Relaxed crystal structures

N2H2O2 (C2/c), relaxed in rev-vdW-DF2:
{"group": "C2/c", "cell": {"a": 7.696, "b": 4.803, "c": 6.469, "beta": 111.85}, "sites": [["N", "4e", 0, 0.0895, 0.25], ["N", "4e", 0, 0.3648, 0.25], ["H", "8f", 0.1177, 0.4614, 0.3582], ["O", "8f", 0.1407, 0.0355, 0.8793]]}

TlOH·H2O (Cmc21), relaxed in rev-vdW-DF2:
{"group": "Cmc2_1", "cell": {"a": 3.961, "b": 12.782, "c": 5.545}, "sites": [["Tl", "4a", 0, 0.1698, 0], ["O", "4a", 0, 0.1118, 0.5008], ["O", "4a", 0, 0.4687, 0.5292], ["H", "4a", 0, 0.5213, 0.2052], ["H", "8b", 0.1984, 0.0622, 0.5056]]}

TlOH·H2O (P21/c), relaxed in rev-vdW-DF2:
{"group": "P2_1/a", "cell": {"a": 7.906, "b": 5.56, "c": 6.716, "beta": 107.36}, "sites": [["Tl", "4e", 0.0829, 0.7515, 0.3377], ["O", "4e", 0.0588, 0.256, 0.2256], ["O", "4e", 0.2378, 0.2782, -0.0603], ["H", "4e", 0.2418, 0.454, -0.0416], ["H", "4e", 0.1339, 0.2589, 0.1277], ["H", "4e", 0.9347, 0.2488, 0.1256]]}

Mg3O(OH)4 (P-3m1), relaxed in rev-vdW-DF2:
{"group": "P-3m1", "cell": {"a": 3.108, "c": 12.099}, "sites": [["Mg", "1a", 0, 0, 0], ["Mg", "2d", "1/3", "2/3", 0.3993], ["O", "1b", 0, 0, 0.5], ["O", "2d", "1/3", "2/3", 0.0869], ["O", "2d", "1/3", "2/3", 0.6873], ["H", "2d", "1/3", "2/3", 0.167], ["H", "2d", "1/3", "2/3", 0.7676]]}

LiOH·H2O (C2/m), relaxed in rev-vdW-DF2:
{"group": "C2/m", "cell": {"a": 7.409, "b": 8.295, "c": 3.178, "beta": 110.39}, "sites": [["Li", "4g", 0, 0.153, 0], ["O", "4h", 0, 0.2924, 0.5], ["O", "4i", 0.2155, 0, 0.1104], ["H", "4i", 0.2364, 0, 0.8233], ["H", "8j", 0.1134, 0.3681, 0.6404]]}

Ba2(NO3)(OH)3 (P-62m), relaxed in rev-vdW-DF2:
{"group": "P-62m", "cell": {"a": 6.936, "c": 3.797}, "sites": [["Ba", "2c", "1/3", "2/3", 0], ["N", "1a", 0, 0, 0], ["H", "3g", 0.3069, 0, 0.5], ["O", "3f", 0.8177, 0, 0], ["O", "3g", 0.4478, 0, 0.5]]}
